Relaxed structures: Mo(110) on TiO2(101) (rutile structure)

The metal film is strained to fit the substrate, and the learned potential PET-MAD placed it. DFT then relaxed the substrate's upper half and the film's two nearest planes, with the rest of the film rigid.

The substrate's slab alone (48 O and 24 Ti atoms), relaxed in r2SCAN+rVV10:
72
Lattice="0 4.5833 0 -16.3549 0 0 0 0 28.2589" pbc="T T F"
O -15.277 3.26 5.5
O -9.826 3.26 5.5
O -4.374 3.26 5.5
O -12.551 3.615 5.5
O -7.1 3.615 5.5
O -1.648 3.615 5.5
Ti -11.277 2.534 6.308
Ti -5.825 2.534 6.308
Ti -0.374 2.534 6.308
Ti -14.002 4.341 6.308
Ti -8.551 4.341 6.308
Ti -3.099 4.341 6.308
O -15.654 0.906 6.947
O -10.203 0.906 6.947
O -4.751 0.906 6.947
O -12.928 1.386 6.947
O -7.477 1.386 6.947
O -2.025 1.386 6.947
O -11.411 3.21 7.987
O -5.959 3.21 7.987
O -0.508 3.21 7.987
O -14.137 3.666 7.987
O -8.685 3.666 7.987
O -3.234 3.666 7.987
Ti -15.739 0.157 8.648
Ti -10.287 0.157 8.648
Ti -4.836 0.157 8.648
Ti -13.013 2.135 8.649
Ti -7.561 2.135 8.649
Ti -2.11 2.135 8.649
O -11.8 0.897 9.462
O -6.348 0.897 9.462
O -0.896 0.897 9.462
O -14.526 1.395 9.462
O -9.074 1.395 9.462
O -3.622 1.395 9.462
O -12.991 3.181 10.417
O -7.539 3.181 10.417
O -2.087 3.181 10.417
O -15.717 3.695 10.417
O -10.265 3.695 10.417
O -4.813 3.695 10.417
Ti -14.512 2.449 11.237
Ti -9.06 2.449 11.237
Ti -3.609 2.449 11.237
Ti -11.786 4.426 11.237
Ti -6.335 4.426 11.237
Ti -0.883 4.426 11.237
O -13.385 0.917 11.9
O -7.934 0.917 11.9
O -2.482 0.917 11.9
O -16.111 1.375 11.9
O -10.66 1.375 11.9
O -5.208 1.375 11.9
O -14.595 3.198 12.939
O -9.143 3.198 12.939
O -3.691 3.198 12.939
O -11.869 3.677 12.939
O -6.417 3.677 12.939
O -0.966 3.677 12.939
Ti -13.519 0.242 13.58
Ti -8.067 0.242 13.58
Ti -2.616 0.242 13.58
Ti -16.245 2.05 13.58
Ti -10.793 2.05 13.58
Ti -5.341 2.05 13.58
O -14.971 0.968 14.387
O -9.519 0.968 14.387
O -4.067 0.968 14.387
O -12.245 1.324 14.387
O -6.793 1.324 14.387
O -1.342 1.324 14.387

The strained film alone (40 Mo atoms), relaxed in r2SCAN+rVV10:
40
Lattice="0 4.5833 0 -16.3549 0 0 0 0 28.2589" pbc="T T F"
Mo -14.93 1.437 16.884
Mo -11.659 1.437 16.884
Mo -8.388 1.437 16.884
Mo -5.117 1.437 16.884
Mo -1.846 1.437 16.884
Mo -13.294 3.728 16.884
Mo -10.023 3.728 16.884
Mo -6.752 3.728 16.884
Mo -3.481 3.728 16.884
Mo -0.21 3.728 16.884
Mo -13.293 1.436 18.92
Mo -10.022 1.436 18.92
Mo -6.751 1.436 18.92
Mo -3.48 1.436 18.92
Mo -0.209 1.436 18.92
Mo -14.929 3.727 18.92
Mo -11.658 3.727 18.92
Mo -8.387 3.727 18.92
Mo -5.116 3.727 18.92
Mo -1.845 3.727 18.92
Mo -14.928 1.436 21.092
Mo -11.657 1.436 21.092
Mo -8.386 1.436 21.092
Mo -5.115 1.436 21.092
Mo -1.844 1.436 21.092
Mo -13.293 3.728 21.092
Mo -10.022 3.728 21.092
Mo -6.751 3.728 21.092
Mo -3.48 3.728 21.092
Mo -0.209 3.728 21.092
Mo -13.293 1.436 23.315
Mo -10.022 1.436 23.315
Mo -6.751 1.436 23.315
Mo -3.48 1.436 23.315
Mo -0.209 1.436 23.315
Mo -14.928 3.728 23.315
Mo -11.657 3.728 23.315
Mo -8.386 3.728 23.315
Mo -5.115 3.728 23.315
Mo -1.844 3.728 23.315
